Relaxed structures: amorphous As27Ge18Sb11Te36.1Se7.9

A learned potential made each cell by melting and quenching, and set its density. DFT then relaxed only the atoms.

A cell of the glass (As21Ge14Sb9Se6Te28), relaxed in r2SCAN-D3:
78
Lattice="13.4944 0 0 0 13.4944 0 0 0 13.4944" pbc="T T T"
Te 8.976 9.012 0.022
Ge 6.922 5.674 0.053
Sb 12.23 1.467 0.166
Ge 9.417 6.337 0.21
As 6.711 3.206 0.408
Ge 5.335 8.962 0.448
Te 2.599 9.611 0.516
As 3.78 6.199 0.611
Te 2.902 3.772 1.131
Se 12.872 7.847 1.669
Se 6.212 10.872 1.778
Se 11.553 11.269 1.827
Ge 10.834 0.047 2.121
Te 8.191 0.084 2.294
As 2.556 7.699 2.299
Sb 8.465 2.939 2.386
Te 1.24 0.008 2.723
As 9.549 5.998 2.703
Te 12.58 3.871 2.8
As 3.428 11.974 2.911
Te 7.371 7.39 3.135
Sb 4.569 2.008 3.43
Ge 11.22 7.667 3.371
Sb 1.699 4.745 3.496
As 4.352 8.584 3.825
Ge 11.079 10.15 3.881
Te 6.713 3.487 4.497
As 0.885 9.222 4.471
Se 8.941 10.871 4.663
Te 11.092 0.635 4.753
As 3.017 10.441 4.834
Te 5.016 13.095 4.782
Ge 13.459 12.87 4.881
Se 2.761 2.973 5.105
Ge 12.342 3.028 5.362
As 3.92 6.922 5.591
As 8.176 7.87 5.62
Ge 11.738 6.56 5.673
As 12.729 10.632 5.667
Te 10.184 4.511 6.131
As 6.488 9.592 6.23
Se 0.416 5.687 6.276
Ge 1.71 7.741 6.301
Te 1.396 0.161 6.94
As 9.504 11.595 6.904
Te 7.843 0.123 7.049
Te 7.019 6.118 7.237
As 5.16 7.916 7.512
Te 11.424 8.359 7.59
As 7.91 10.112 8.192
Te 4.401 12.13 8.426
Te 3.518 4.198 8.45
Te 11.267 1.744 8.606
Sb 0.82 3.206 8.596
Te 0.359 11.818 8.744
Te 1.95 8.246 8.865
As 6.914 12.214 9.096
Ge 13.04 7.404 9.417
Te 7.321 3.27 9.943
Ge 12.706 0.244 10.107
As 13.033 5.025 10.209
Ge 10.648 3.911 10.255
Te 9.552 6.569 10.352
Sb 6.718 5.882 10.831
Te 1.194 1.695 10.982
As 9.731 9.163 11.06
Sb 3.59 11.624 11.098
Te 3.764 4.498 11.186
Te 5.842 9.919 11.407
Te 12.389 8.868 11.566
As 2.302 6.627 12.112
Te 11.342 12.753 12.069
Sb 8.311 1.959 12.214
As 0.313 5.138 12.542
Te 4.708 0.223 12.633
As 10.528 3.357 12.762
Ge 11.965 6.716 13.225
Sb 7.03 12.125 13.186

A cell of the glass (As21Ge14Sb9Se6Te28), relaxed in r2SCAN-D3:
78
Lattice="13.4944 0 0 0 13.4944 0 0 0 13.4944" pbc="T T T"
Te 9.251 10.786 0.196
Te 6.19 7.013 0.304
Sb 7.718 13.073 0.702
Te 12.074 0.065 1.008
As 1.915 3.255 1.176
As 11.295 3.642 1.197
Te 4.573 13.415 1.348
Sb 1.677 0.529 1.439
Sb 3.754 10.179 1.376
Te 12.758 9.902 1.463
Te 2.647 7.512 1.698
Ge 12.081 7.377 1.782
Sb 9.586 1.505 1.99
Se 9.708 7.307 2.08
Te 7.472 3.896 2.195
Ge 13.369 3.622 2.605
Te 3.936 3.712 2.692
Ge 9.852 5.001 2.685
Te 7.771 11.387 3.054
Te 13.225 6.056 3.733
Te 7.038 7.605 3.852
Sb 5.541 12.903 3.964
As 1.965 11.923 4.158
Te 12.691 1.597 4.252
As 4.073 10.649 4.365
Se 8.862 0.974 4.466
As 10.515 9.752 4.626
Te 4.424 7.228 4.749
Sb 7.85 3.334 4.986
As 10.29 4.497 5.073
As 2.866 0.377 5.346
As 11.936 11.674 5.261
As 1.693 3.827 5.416
As 0.563 10.336 5.383
As 0.879 1.615 6.215
Te 4.197 3.268 6.224
As 11.696 8.193 6.165
Ge 9.901 6.531 6.385
As 7.769 7.844 6.392
As 8.826 10.105 6.415
As 5.473 5.631 6.49
Te 4.592 10.486 7.037
Sb 1.871 7.34 7.104
Te 0.353 4.991 7.373
Se 7.308 1.053 7.545
Ge 3.651 12.845 7.457
Ge 0.474 10.874 7.785
As 11.633 11.634 7.75
As 10.614 9.414 8.041
Te 11.074 1.911 8.348
As 4.047 6.178 8.464
As 3.266 3.862 8.788
Se 1.732 12.62 8.846
Ge 5.354 0.612 8.862
Te 10.381 6.037 8.903
Te 0.642 8.679 9.207
Se 7.239 4.242 9.269
Sb 8.72 13.392 9.468
Ge 5.264 2.931 9.871
Ge 6.127 6.221 10.034
Te 7.135 8.519 9.969
As 12.757 0.836 10.122
Ge 10.867 3.741 10.291
Te 6.256 12.316 10.493
Te 0.032 3.083 11.125
Se 3.681 9.669 11.085
Te 10.44 11.192 11.236
Te 2.383 5.911 11.299
Te 9.038 1.57 11.891
Ge 11.255 0.133 11.987
Ge 4.869 5.63 12.091
Te 1.936 13.312 12.188
Te 4.995 3.066 12.489
As 0.136 9.59 12.491
Sb 5.791 9.609 12.62
Ge 2.294 10.75 12.728
Te 12.454 5.964 13.147
Ge 1.224 7.423 13.073

A cell of the glass (As22Ge14Sb8Se7Te29), relaxed in r2SCAN-D3:
80
Lattice="13.6102 0 0 0 13.6102 0 0 0 13.6102" pbc="T T T"
As 3.304 3.208 0.009
Sb 12.105 11.851 0.046
Te 5.661 11.844 0.224
Te 5.001 5.114 0.554
Te 10.72 3.603 0.788
Te 8.279 8.92 0.874
Te 7.129 1.788 1.007
As 1.268 4.168 1.028
As 5.715 9.318 1.009
Te 1.763 10.258 1.655
Ge 8.885 0.054 1.752
Te 13.105 0.508 1.866
Se 12.352 6.237 2.022
Se 11.345 10.478 2.111
Sb 2.365 7.52 2.316
Ge 10.763 1.464 2.488
As 5.239 4.161 2.957
Ge 13.342 9.758 3.24
As 1.299 3.35 3.37
Ge 10.254 5.833 3.405
Te 2.763 1.176 3.479
As 5.841 9.744 3.487
As 6.334 6.263 3.593
Te 8.18 12.147 3.732
As 0.049 7.326 3.763
Te 4.164 11.638 4.024
As 3.134 4.863 4.117
Ge 4.383 7.842 4.118
Te 9.627 8.413 4.085
As 6.108 13.33 4.707
Te 10.783 2.105 4.988
As 13.53 10.959 5.447
As 13.041 0.894 5.591
As 6.509 2.952 5.638
Te 11.039 11.677 5.625
Te 11.499 5.296 5.783
Ge 4.104 3.45 5.945
Te 7.199 5.489 5.996
As 2.829 1.359 6.103
Ge 10.877 7.76 6.254
As 0.774 2.724 6.554
Te 3.464 8.365 6.689
Sb 1.305 6.618 6.841
Te 7.238 9.887 6.859
Ge 6.411 12.402 6.99
Te 13.211 8.915 7.14
Ge 11.711 0.025 7.524
Se 8.308 0.048 7.827
Ge 6.903 1.991 7.998
Se 3.785 4.608 8.009
Ge 4.084 12.575 8.147
As 9.328 7.668 8.172
Sb 5.298 6.676 8.298
As 9.239 10.145 8.524
Se 11.752 2.213 8.863
As 0.461 2.232 8.988
Se 12.89 12.183 9.003
Te 8.426 3.831 9.061
Ge 1.356 13.394 9.11
Te 11.368 6.539 9.326
Te 4.833 1.221 9.428
Te 4.657 10.559 10.047
Te 0.85 9.52 10.734
Sb 2.988 4.242 11.113
Te 8.327 9.757 11.069
Te 0.313 5.197 11.212
Te 4.154 6.778 11.161
Te 11.315 9.898 11.268
Ge 6.674 12.057 11.344
As 7.281 3.87 11.376
Se 2.006 13.275 11.537
Te 10.055 0.546 11.599
As 2.779 11.054 11.912
Sb 10.703 5.848 11.974
Te 7.934 6.286 12.26
Ge 8.807 2.497 12.773
Sb 0.615 7.566 12.816
As 11.557 8.051 13.25
Sb 13.233 2.471 13.342
As 9.46 12.292 13.407

A cell of the glass (As21Ge15Sb9Se6Te29), relaxed in r2SCAN-D3:
80
Lattice="13.6102 0 0 0 13.6102 0 0 0 13.6102" pbc="T T T"
Te 9.428 3.086 0.325
Te 11.903 5.814 0.366
As 4.354 10.456 0.422
As 10.515 8.058 0.786
Te 2.33 6.857 0.899
As 12.538 9.446 0.896
Te 7.305 0.936 1.01
Te 0.572 12.629 1.224
Te 0.102 3.058 1.421
Ge 9.587 13.406 1.565
Te 9.16 10.842 1.685
Te 5.421 12.366 1.858
Te 4.476 2.971 2.146
Sb 7.772 5.662 2.147
Ge 0.273 5.6 2.416
As 5.291 6.704 2.695
Se 6.172 8.933 2.88
Ge 2.042 2.437 2.988
As 11.141 0.703 3.31
Sb 9.478 7.736 3.289
Te 1.761 13.48 3.561
Te 2.272 10.01 3.894
Te 9.579 2.671 4.102
Te 11.942 10.603 4.344
As 5.767 2.613 4.383
Te 11.459 6.25 4.624
Sb 4.952 10.187 4.8
Te 1.783 4.126 5.02
Se 4.831 0.501 5.079
As 5.519 6.205 5.109
Ge 10.621 12.717 5.151
Te 7.971 5.483 5.417
Te 8.214 11.766 5.409
Sb 2.081 7.915 5.741
Ge 12.691 8.363 5.781
Sb 4.348 4.02 6.14
Te 13.142 1.756 6.356
As 4.834 8.089 6.498
Ge 6.611 13.48 6.538
Ge 9.628 2.098 6.68
Sb 0.603 11.57 7.242
As 11.149 0.272 7.272
Se 7.478 1.763 7.67
Te 9.074 8.164 7.723
Se 13.568 5.663 7.814
Ge 11.699 8.665 8.081
Te 2.236 9.448 8.08
Se 10.219 3.885 8.15
Te 5.209 12.202 8.243
Ge 12.594 3.511 8.25
Se 6.349 5.361 8.825
As 12.103 11.016 8.87
Te 1.863 13.432 9
Sb 7.599 11.208 9.432
As 12.292 6.739 9.581
Ge 7.733 7.106 9.736
As 3.197 3.602 9.773
Te 5.89 9.016 10.353
As 4.592 5.566 10.53
Te 12.903 3.105 10.836
As 0.021 10.792 10.801
Te 9.529 0.185 10.868
Te 0.887 7.312 10.872
As 0.081 13.27 10.882
As 4.498 1.903 11.042
Te 9.896 9.735 11.261
Sb 8.294 3.731 11.435
As 1.64 3.93 11.725
Te 3.725 11.634 11.75
As 7.219 12.708 11.68
As 8.845 6.397 11.829
Sb 5.592 4.018 12.452
Ge 11.884 10.854 12.552
Ge 1.883 13.347 12.613
As 2.822 1.99 12.85
Ge 8.12 10.742 12.907
Ge 6.282 9.124 13.014
Te 11.271 13.551 13.038
As 6.864 6.685 13.272
Ge 0.166 7.581 13.338

A cell of the glass (As21Ge14Sb9Se6Te28), relaxed in r2SCAN-D3:
78
Lattice="13.4944 0 0 0 13.4944 0 0 0 13.4944" pbc="T T T"
Te 3.175 4.196 0.121
Ge 8.379 13.443 0.131
Te 4.16 0.127 0.711
Te 4.834 10.059 0.85
Ge 8.417 3.298 1.127
Se 0.251 8.427 1.096
Te 0.494 1.562 1.407
Te 10.266 1.415 1.526
Se 9.504 5.397 1.594
As 11.704 4.453 1.744
Ge 6.536 0.364 1.804
Sb 2.92 6.698 2.007
Ge 3.154 2.235 2.075
Ge 10.655 11.545 2.533
Sb 1.73 12.219 2.494
Te 6.358 2.843 2.724
Te 10.032 8.922 2.782
Ge 2.897 9.605 2.758
Ge 12.456 7.983 3.081
Te 5.492 6.337 3.256
Sb 6.431 9.287 3.616
As 12.343 5.646 3.798
As 12.934 11.44 3.783
Sb 1.381 4.847 3.983
Te 6.643 12.44 4.041
Ge 10.083 1.328 4.196
As 0.326 9.297 4.638
Se 4.21 9.721 4.841
Te 2.844 13.412 4.801
Sb 9.37 12.325 4.868
Te 12.569 1.858 4.987
Te 8.967 3.525 5.097
Ge 4.579 6.281 5.794
Te 4.773 3.663 6.043
Te 1.974 6.632 6.05
Te 7.83 8.348 5.997
As 12.395 12.164 6.1
Ge 11.044 3.311 6.62
Te 12.094 9.499 6.631
Ge 1.271 12.725 6.799
Te 6.923 1.412 7.237
As 1.441 3.097 7.402
Te 12.038 5.596 7.361
As 4.637 0.113 7.515
As 5.786 7.745 7.505
As 5.85 11.462 7.887
Te 2.326 10.659 8.045
As 8.086 12.669 8.055
As 3.619 3.686 8.385
As 0.701 1.022 8.492
Te 7.15 5.908 8.74
Te 10.239 2.295 8.863
As 0.238 4.558 9.029
As 9.966 10.401 9.179
As 11.887 11.936 9.287
Sb 4.501 1.5 9.753
Sb 10.422 7.83 9.931
Ge 0.468 10.657 9.911
As 12.419 2.842 10.272
Se 2.043 0.937 10.432
As 5.592 11.507 10.355
As 7.59 13.006 10.466
Te 13.228 8.163 10.552
Te 3.731 7.715 10.726
Sb 5.314 5.404 10.869
Se 6.954 9.578 10.908
As 8.893 11.029 11.318
Te 11.51 13.221 11.519
Te 11.05 4.669 11.576
Te 1.695 11.134 12.145
Te 7.836 2.242 12.316
Te 9.768 8.062 12.689
As 0.783 3.386 12.938
Ge 12.155 9.103 12.859
Se 6.58 6.374 12.977
As 12.901 5.446 13.259
Ge 4.494 7.611 13.323
Sb 12.773 11.654 13.486

A cell of the glass (As22Ge14Sb8Se7Te29), relaxed in r2SCAN-D3:
80
Lattice="13.6102 0 0 0 13.6102 0 0 0 13.6102" pbc="T T T"
Te 12.607 2.763 0.038
Te 5.01 2.86 0.05
Te 1.607 9.058 0.214
Ge 6.3 10.301 0.164
Te 8.591 3.79 0.55
Te 8.152 8.478 0.747
Sb 6.433 0.758 1.288
As 4.16 12.882 1.263
Te 4.39 6.765 1.438
Ge 10.98 4.15 1.535
As 11.763 6.491 1.539
Te 10.499 0.064 1.992
Te 0.638 1.892 2.121
Ge 5.262 4.407 2.161
As 0.43 5.868 2.3
Se 5.256 11.041 2.318
As 13.261 11.402 2.574
Ge 1.329 9.579 2.795
Sb 11.187 9.683 2.911
As 9.29 11.612 3.094
Te 7.559 4.217 3.297
Se 3.661 3.706 3.806
As 0.146 3.84 3.784
As 11.308 3.464 3.884
Te 2.594 13.392 4.129
Te 0.557 7.575 4.319
Ge 3.054 10.753 4.431
Te 10.668 5.841 4.811
Sb 13.553 12.643 4.928
Sb 4.3 7.778 5.027
Te 6.093 0.067 5.105
Te 6.982 8.822 5.171
As 10.144 12.036 5.365
Ge 4.296 5.078 5.662
Te 10.545 9.499 5.771
Te 1.084 10.467 6.291
Ge 4.637 11.658 6.251
As 9.963 1.587 6.613
As 2.746 2.012 6.589
Sb 12.97 5.285 6.648
Ge 8.014 12.342 6.603
Te 6.367 3.999 6.919
Ge 5.18 1.69 7.074
As 2.326 4.432 7.092
As 6.579 10.417 7.268
Se 12.224 1.492 7.442
As 9.649 3.859 7.662
Te 3.538 8.261 7.715
Te 7.718 7.156 8.18
As 8.819 0.283 8.367
As 1.819 0.615 8.381
As 3.459 12.333 8.415
As 11.968 3.668 8.543
Se 12.441 11.329 8.617
Te 12.757 7.266 8.72
Te 5.545 0.11 9.177
Ge 5.358 7.211 9.304
Ge 2.474 5.166 9.446
Ge 10.498 12.387 9.419
As 8.267 3.456 9.722
As 1.382 7.311 10.099
As 2.945 1.81 10.248
Te 8.813 10.587 10.185
Se 4.701 5.113 10.328
Te 8.836 5.933 10.374
Ge 12.839 9.814 10.47
Se 1.213 3.473 10.582
Te 5.21 8.823 11.367
As 10.546 9.077 11.37
Te 9.963 2.735 11.548
Te 11.655 13.607 11.511
Te 1.819 0.259 12.076
Te 3.897 12.093 12.288
Sb 1.11 6.337 12.72
Se 12.171 6.478 12.714
Sb 13.293 11.424 12.663
Te 7.432 12.861 12.665
Sb 6.406 6.758 12.983
Ge 10.015 12.548 13.308
As 10.979 10.281 13.514
